Relaxed surfaces of ScAg3 (Pmmn)

Miller indices refer to the conventional cell with roughly a = 4.9 Å, b = 5.9 Å, c = 5.1 Å. A slab's termination, or an adsorbate's site, needn't be the most stable one. Unless it was free, the lattice is the bulk crystal's, which may come from another functional.

A (001) slab (18 Ag and 6 Sc atoms), relaxed in r2SCAN:
24
Lattice="4.8526 0 0 0 5.8954 0 0 0 28.4427" pbc="T T F"
Ag 1.213 2.969 7.511
Ag 1.213 5.874 7.511
Ag 3.639 4.422 8.241
Sc 3.639 1.474 8.409
Sc 1.213 4.422 9.932
Ag 1.213 1.474 10.063
Ag 3.639 2.96 10.871
Ag 3.639 5.883 10.871
Ag 1.213 0.005 12.519
Ag 1.213 2.942 12.519
Ag 3.639 4.422 13.363
Sc 3.639 1.474 13.453
Sc 1.213 4.422 14.99
Ag 1.213 1.474 15.08
Ag 3.639 2.953 15.924
Ag 3.639 5.89 15.924
Ag 1.213 0.013 17.572
Ag 1.213 2.935 17.572
Ag 3.639 4.422 18.379
Sc 3.639 1.474 18.511
Sc 1.213 4.422 20.034
Ag 1.213 1.474 20.202
Ag 3.639 0.022 20.931
Ag 3.639 2.926 20.931

A (100) slab (18 Ag and 6 Sc atoms), relaxed in r2SCAN:
24
Lattice="5.0575 0 0 0 5.8954 0 0 0 27.0316" pbc="T T F"
Ag 1.651 0.039 7.457
Ag 4.177 1.474 7.492
Ag 1.651 2.908 7.457
Sc 4.219 4.422 7.532
Sc 0.734 1.474 9.862
Ag 3.311 2.957 9.902
Ag 0.807 4.422 9.875
Ag 3.311 5.886 9.902
Ag 1.694 0.025 12.299
Ag 4.199 1.474 12.328
Ag 1.694 2.923 12.299
Sc 4.257 4.422 12.288
Sc 0.801 1.474 14.743
Ag 3.363 2.972 14.733
Ag 0.859 4.422 14.704
Ag 3.363 5.871 14.733
Ag 1.746 0.009 17.13
Ag 1.746 2.939 17.13
Ag 4.251 1.474 17.157
Sc 4.324 4.422 17.17
Sc 0.839 1.474 19.5
Ag 0.881 4.422 19.54
Ag 3.406 2.987 19.575
Ag 3.406 5.856 19.575

A (021) slab (24 Ag and 8 Sc atoms), relaxed in r2SCAN:
32
Lattice="4.8526 0 0 0 11.7076 0 0 0 23.3943" pbc="T T F"
Ag 3.639 1.485 7.485
Ag 3.639 10.329 7.539
Ag 3.639 4.371 7.627
Sc 3.639 7.308 7.652
Ag 1.213 5.824 8.185
Ag 1.213 8.837 8.195
Ag 1.213 11.701 8.209
Sc 1.213 2.882 8.349
Sc 3.639 0.111 9.978
Ag 3.639 8.819 10.029
Ag 3.639 2.976 10.128
Ag 3.639 5.837 10.09
Sc 1.213 7.305 10.659
Ag 1.213 10.269 10.796
Ag 1.213 1.463 10.875
Ag 1.213 4.361 10.869
Ag 3.639 7.346 12.525
Ag 3.639 10.244 12.52
Ag 3.639 1.438 12.599
Sc 3.639 4.402 12.736
Ag 1.213 5.871 13.304
Ag 1.213 8.731 13.266
Ag 1.213 2.888 13.366
Sc 1.213 11.597 13.416
Sc 3.639 8.825 15.046
Ag 3.639 0.006 15.185
Ag 3.639 2.87 15.199
Ag 3.639 5.883 15.21
Sc 1.213 4.4 15.742
Ag 1.213 7.336 15.768
Ag 1.213 1.379 15.855
Ag 1.213 10.223 15.91

A (010) slab (36 Ag and 12 Sc atoms), relaxed in r2SCAN:
48
Lattice="4.8526 0 0 0 10.115 0 0 0 32.6186" pbc="T T F"
Ag 3.639 6.913 7.584
Ag 1.213 8.451 7.634
Ag 1.213 0.898 8.931
Ag 1.213 5.918 8.856
Sc 3.639 9.394 9.046
Sc 3.639 4.327 9.083
Ag 1.213 3.356 10.298
Ag 3.639 1.759 10.408
Ag 3.639 6.805 10.505
Ag 1.213 8.39 10.48
Sc 1.213 0.827 11.825
Sc 1.213 5.81 11.827
Ag 3.639 4.214 11.92
Ag 3.639 9.308 11.915
Ag 3.639 1.723 13.358
Ag 1.213 3.357 13.355
Ag 3.639 6.786 13.371
Ag 1.213 8.422 13.375
Ag 1.213 0.853 14.811
Ag 1.213 5.914 14.809
Sc 3.639 4.286 14.852
Sc 3.639 9.339 14.865
Ag 3.639 1.716 16.328
Ag 1.213 3.346 16.276
Ag 3.639 6.769 16.343
Ag 1.213 8.399 16.29
Sc 1.213 0.776 17.754
Ag 3.639 4.201 17.81
Sc 1.213 5.829 17.767
Ag 3.639 9.262 17.808
Ag 3.639 1.693 19.243
Ag 1.213 3.329 19.247
Ag 3.639 6.758 19.264
Ag 1.213 8.392 19.261
Ag 1.213 0.807 20.703
Ag 1.213 5.901 20.699
Sc 3.639 4.305 20.792
Sc 3.639 9.288 20.794
Ag 3.639 1.725 22.139
Ag 1.213 3.31 22.113
Ag 1.213 8.356 22.211
Ag 3.639 6.759 22.321
Sc 1.213 5.788 23.536
Sc 1.213 0.721 23.573
Ag 3.639 9.217 23.688
Ag 3.639 4.197 23.763
Ag 3.639 1.664 24.985
Ag 1.213 3.202 25.034
